Relaxed surfaces of Sc4Se3S2 (C2/m)

Miller indices refer to the conventional cell with roughly a = 12.7 Å, b = 3.8 Å, c = 9.4 Å, beta = 121.6°. A slab's termination, or an adsorbate's site, needn't be the most stable one. Unless it was free, the lattice is the bulk crystal's, which may come from another functional.

A (31-2) slab (6 S, 12 Sc and 9 Se atoms), relaxed in RPBE:
27
Lattice="8.4675 0 0 -0.2252 8.6638 0 0 0 20.6618" pbc="T T F"
S 3.093 7.218 7.126
Se 8.184 8.647 7.448
Se 1.603 3.461 7.462
Se 6.713 5.222 7.469
S 5.08 1.568 7.649
Sc 0.852 6.094 7.721
Sc 2.6 0.895 7.809
Sc 7.479 2.609 7.769
Sc 5.509 7.712 7.756
S 2.495 0.927 10.306
Sc 4.952 1.683 10.323
Se 7.59 2.55 10.331
Sc 1.761 3.416 10.339
Sc 6.626 5.107 10.321
Se 0.848 6.076 10.314
Se 5.639 7.687 10.348
Sc -0.138 8.656 10.341
S 4.218 4.173 10.356
Sc 7.701 2.49 12.892
Sc 4.113 4.205 12.853
Sc 0.979 6.051 12.906
Sc 5.636 7.669 12.941
S 1.633 3.532 13.013
Se 5.11 1.639 13.199
Se 6.771 5.116 13.213
Se 8.242 8.541 13.193
S 3.395 6.545 13.536

A (31-2) slab with O added as an adsorbate (1 O, 6 S, 12 Sc and 9 Se atoms), relaxed in RPBE with the first 17 atoms held:
28
Lattice="8.4675 0 0 -0.2252 8.6638 0 0 0 20.6618" pbc="T T F"
S 3.093 7.218 5.876
Se 1.603 3.461 6.212
Se 6.713 5.222 6.219
Se 8.184 8.647 6.198
S 5.08 1.568 6.399
Sc 7.479 2.609 6.519
Sc 0.852 6.094 6.471
Sc 5.509 7.712 6.506
Sc 2.6 0.895 6.559
S 2.495 0.927 9.056
Sc 4.952 1.683 9.073
Se 7.59 2.55 9.081
Sc 1.761 3.416 9.089
Sc 6.626 5.107 9.071
Se 0.848 6.076 9.064
Se 5.639 7.687 9.098
Sc -0.138 8.656 9.091
S 4.188 4.18 9.165
O 0.156 8.604 11.069
S 1.585 3.257 11.728
Sc 3.921 4.189 11.659
Se 6.62 5.289 11.841
Sc 8.071 1.562 11.921
Se 5.268 1.71 11.883
Sc 5.271 7.646 11.943
Sc 0.423 6.919 12.019
S 3.08 6.545 12.395
Se 7.357 8.287 13.743

A (31-2) slab with CO added as an adsorbate (1 C, 1 O, 6 S, 12 Sc and 9 Se atoms), relaxed in RPBE with the first 17 atoms held:
29
Lattice="8.4675 0 0 -0.2252 8.6638 0 0 0 20.6618" pbc="T T F"
S 3.093 7.218 5.876
Se 1.603 3.461 6.212
Se 6.713 5.222 6.219
Se 8.184 8.647 6.198
S 5.08 1.568 6.399
Sc 7.479 2.609 6.519
Sc 0.852 6.094 6.471
Sc 5.509 7.712 6.506
Sc 2.6 0.895 6.559
S 2.495 0.927 9.056
Sc 4.952 1.683 9.073
Se 7.59 2.55 9.081
Sc 1.761 3.416 9.089
Sc 6.626 5.107 9.071
Se 0.848 6.076 9.064
Se 5.639 7.687 9.098
Sc -0.138 8.656 9.091
S 4.221 4.175 9.103
Sc 4.115 4.211 11.6
Sc 7.701 2.495 11.735
S 1.649 3.549 11.738
Sc 0.988 6.057 11.654
Sc 5.627 7.674 11.688
Se 5.064 1.623 11.91
Se 6.758 5.142 11.927
Se -0.222 8.512 11.91
S 3.394 6.553 12.284
C 7.767 2.447 14.039
O 7.802 2.409 15.188

A (31-2) slab with CO added as an adsorbate (1 C, 1 O, 6 S, 12 Sc and 9 Se atoms), relaxed in RPBE with the first 17 atoms held:
29
Lattice="8.4675 0 0 -0.2252 8.6638 0 0 0 20.6618" pbc="T T F"
S 3.093 7.218 5.876
Se 1.603 3.461 6.212
Se 6.713 5.222 6.219
Se 8.184 8.647 6.198
S 5.08 1.568 6.399
Sc 7.479 2.609 6.519
Sc 0.852 6.094 6.471
Sc 5.509 7.712 6.506
Sc 2.6 0.895 6.559
S 2.495 0.927 9.056
Sc 4.952 1.683 9.073
Se 7.59 2.55 9.081
Sc 1.761 3.416 9.089
Sc 6.626 5.107 9.071
Se 0.848 6.076 9.064
Se 5.639 7.687 9.098
Sc -0.138 8.656 9.091
S 4.217 4.189 9.091
Sc 4.12 4.273 11.608
S 1.607 3.531 11.699
Sc 1.037 6.005 11.682
Se 4.785 1.672 11.782
Se 0.055 8.515 11.777
Se 6.777 5.101 11.899
Sc 7.483 2.252 11.983
Sc 5.798 7.921 12.02
S 3.399 6.56 12.303
C 6.738 0.653 13.519
O 7.203 1.629 14.099

A (201) slab (4 S, 8 Sc and 6 Se atoms), relaxed in RPBE:
18
Lattice="3.8547 0 0 1.9274 14.0624 0 0 0 21.5605" pbc="T T F"
S 1.927 10.753 7.503
Se 1.927 7.126 7.808
Sc 3.855 9.252 8.061
Sc 3.855 5.418 8.742
Se 1.927 3.454 8.821
Se 3.855 13.733 9.266
Sc 3.855 1.619 9.603
Sc 1.927 11.773 9.911
S 3.855 10.006 10.409
S 3.855 5.827 11.151
Sc 1.927 4.06 11.649
Sc 1.927 0.151 11.958
Se 3.855 2.1 12.295
Se 1.927 12.379 12.74
Sc 3.855 10.415 12.818
Sc 3.855 6.58 13.5
Se 1.927 8.706 13.753
S 1.927 5.08 14.057

A (201) slab with O added as an adsorbate (1 O, 8 S, 16 Sc and 12 Se atoms), relaxed in RPBE with the first 18 atoms held:
37
Lattice="7.7094 0 0 1.9274 14.0624 0 0 0 21.5605" pbc="T T F"
S 1.927 10.753 6.253
S 5.782 10.753 6.253
Se 1.927 7.126 6.558
Se 5.782 7.126 6.558
Sc 3.855 9.252 6.811
Sc 7.709 9.252 6.811
Sc 3.855 5.418 7.492
Sc 7.709 5.418 7.492
Se 1.927 3.454 7.571
Se 5.782 3.454 7.571
Se 3.855 13.733 8.016
Se 7.709 13.733 8.016
Sc 3.855 1.619 8.353
Sc 7.709 1.619 8.353
Sc 1.927 11.773 8.661
Sc 5.782 11.773 8.661
S 3.855 10.006 9.159
S 7.709 10.006 9.159
S 3.913 5.668 9.905
S 7.658 5.665 9.902
Sc 5.787 3.908 10.383
Sc 1.926 3.955 10.39
Sc 2.033 0.135 10.698
Sc 5.673 0.149 10.697
Se 7.722 2.001 11.032
Se 3.84 2.082 11.077
Se 1.921 12.49 11.24
Se 1.933 8.091 11.3
Se 5.782 12.264 11.464
Sc 3.489 10.156 12.011
Sc 8.098 10.154 12.019
Sc 3.897 6.387 12.261
Sc 7.674 6.385 12.258
Se 5.786 8.567 12.716
S 5.788 4.853 12.818
S 1.929 4.952 12.854
O 1.942 10.35 13.142

A (201) slab with O added as an adsorbate (1 O, 8 S, 16 Sc and 12 Se atoms), relaxed in RPBE with the first 18 atoms held:
37
Lattice="7.7094 0 0 1.9274 14.0624 0 0 0 21.5605" pbc="T T F"
S 1.927 10.753 6.253
S 5.782 10.753 6.253
Se 1.927 7.126 6.558
Se 5.782 7.126 6.558
Sc 3.855 9.252 6.811
Sc 7.709 9.252 6.811
Sc 3.855 5.418 7.492
Sc 7.709 5.418 7.492
Se 1.927 3.454 7.571
Se 5.782 3.454 7.571
Se 3.855 13.733 8.016
Se 7.709 13.733 8.016
Sc 3.855 1.619 8.353
Sc 7.709 1.619 8.353
Sc 1.927 11.773 8.661
Sc 5.782 11.773 8.661
S 3.855 10.006 9.159
S 7.709 10.006 9.159
S 3.852 5.865 9.9
S 7.712 5.865 9.899
Sc 5.782 4.114 10.387
Sc 1.927 4.138 10.452
Sc 1.928 0.151 10.74
Se 3.82 2.139 10.971
Se 7.745 2.139 10.971
Se 1.957 12.319 11.433
Se 5.752 12.316 11.435
Sc 3.85 10.361 11.596
Sc 7.714 10.385 11.586
Sc 5.781 0.288 12.084
Sc 3.871 6.573 12.272
Sc 7.694 6.577 12.269
Se 1.926 8.682 12.506
Se 5.783 8.679 12.498
S 1.927 5.083 12.818
S 5.784 5.064 12.804
O 5.784 0.264 13.777

A (201) slab (8 S, 16 Sc and 12 Se atoms), relaxed in RPBE with the first 18 atoms held:
36
Lattice="7.7094 0 0 1.9274 14.0624 0 0 0 21.5605" pbc="T T F"
S 1.927 10.753 6.253
S 5.782 10.753 6.253
Se 1.927 7.126 6.558
Se 5.782 7.126 6.558
Sc 3.855 9.252 6.811
Sc 7.709 9.252 6.811
Sc 3.855 5.418 7.492
Sc 7.709 5.418 7.492
Se 1.927 3.454 7.571
Se 5.782 3.454 7.571
Se 3.855 13.733 8.016
Se 7.709 13.733 8.016
Sc 3.855 1.619 8.353
Sc 7.709 1.619 8.353
Sc 1.927 11.773 8.661
Sc 5.782 11.773 8.661
S 3.855 10.006 9.159
S 7.709 10.006 9.159
S 3.853 5.827 9.901
S 7.709 5.827 9.901
Sc 1.927 4.057 10.399
Sc 5.781 4.06 10.399
Sc 1.928 0.152 10.71
Sc 5.781 0.151 10.709
Se 3.855 2.1 11.043
Se 7.709 2.1 11.043
Se 1.927 12.377 11.486
Se 5.781 12.372 11.485
Sc 3.85 10.412 11.569
Sc 7.713 10.412 11.568
Sc 3.853 6.581 12.249
Sc 7.711 6.582 12.249
Se 1.927 8.71 12.523
Se 5.782 8.706 12.503
S 1.927 5.08 12.81
S 5.782 5.08 12.805

A (201) slab with CO added as an adsorbate (1 C, 1 O, 8 S, 16 Sc and 12 Se atoms), relaxed in RPBE with the first 18 atoms held:
38
Lattice="7.7094 0 0 1.9274 14.0624 0 0 0 21.5605" pbc="T T F"
S 1.927 10.753 6.253
S 5.782 10.753 6.253
Se 1.927 7.126 6.558
Se 5.782 7.126 6.558
Sc 3.855 9.252 6.811
Sc 7.709 9.252 6.811
Sc 3.855 5.418 7.492
Sc 7.709 5.418 7.492
Se 1.927 3.454 7.571
Se 5.782 3.454 7.571
Se 3.855 13.733 8.016
Se 7.709 13.733 8.016
Sc 3.855 1.619 8.353
Sc 7.709 1.619 8.353
Sc 1.927 11.773 8.661
Sc 5.782 11.773 8.661
S 3.855 10.006 9.159
S 7.709 10.006 9.159
S 3.851 5.843 9.897
S 7.711 5.843 9.898
Sc 1.925 4.074 10.397
Sc 5.781 4.081 10.394
Sc 5.78 0.143 10.714
Sc 1.927 0.164 10.832
Se 3.88 2.124 11.005
Se 7.681 2.124 11.006
Se 1.905 12.341 11.464
Se 5.801 12.341 11.463
Sc 3.854 10.399 11.572
Sc 7.708 10.391 11.569
Sc 3.852 6.578 12.254
Sc 7.711 6.576 12.255
Se 1.928 8.69 12.512
Se 5.779 8.692 12.513
S 1.927 5.069 12.804
S 5.781 5.075 12.801
C 1.925 0.54 13.095
O 1.923 0.726 14.231

A (201) slab with CO added as an adsorbate (1 C, 1 O, 8 S, 16 Sc and 12 Se atoms), relaxed in RPBE with the first 18 atoms held:
38
Lattice="7.7094 0 0 1.9274 14.0624 0 0 0 21.5605" pbc="T T F"
S 1.927 10.753 6.253
S 5.782 10.753 6.253
Se 1.927 7.126 6.558
Se 5.782 7.126 6.558
Sc 3.855 9.252 6.811
Sc 7.709 9.252 6.811
Sc 3.855 5.418 7.492
Sc 7.709 5.418 7.492
Se 1.927 3.454 7.571
Se 5.782 3.454 7.571
Se 3.855 13.733 8.016
Se 7.709 13.733 8.016
Sc 3.855 1.619 8.353
Sc 7.709 1.619 8.353
Sc 1.927 11.773 8.661
Sc 5.782 11.773 8.661
S 3.855 10.006 9.159
S 7.709 10.006 9.159
S 3.854 5.826 9.9
S 7.709 5.827 9.903
Sc 1.927 4.056 10.397
Sc 5.782 4.056 10.397
Sc 1.927 0.151 10.709
Sc 5.782 0.151 10.709
Se 3.855 2.098 11.043
Se 7.709 2.098 11.044
Se 1.927 12.375 11.489
Se 5.782 12.375 11.489
Sc 3.854 10.412 11.568
Sc 7.709 10.411 11.569
Sc 3.855 6.577 12.248
Sc 7.71 6.574 12.256
Se 1.928 8.702 12.499
Se 5.781 8.702 12.499
S 1.93 5.074 12.808
S 5.78 5.074 12.809
O 7.753 6.686 16.244
C 7.774 6.182 17.266
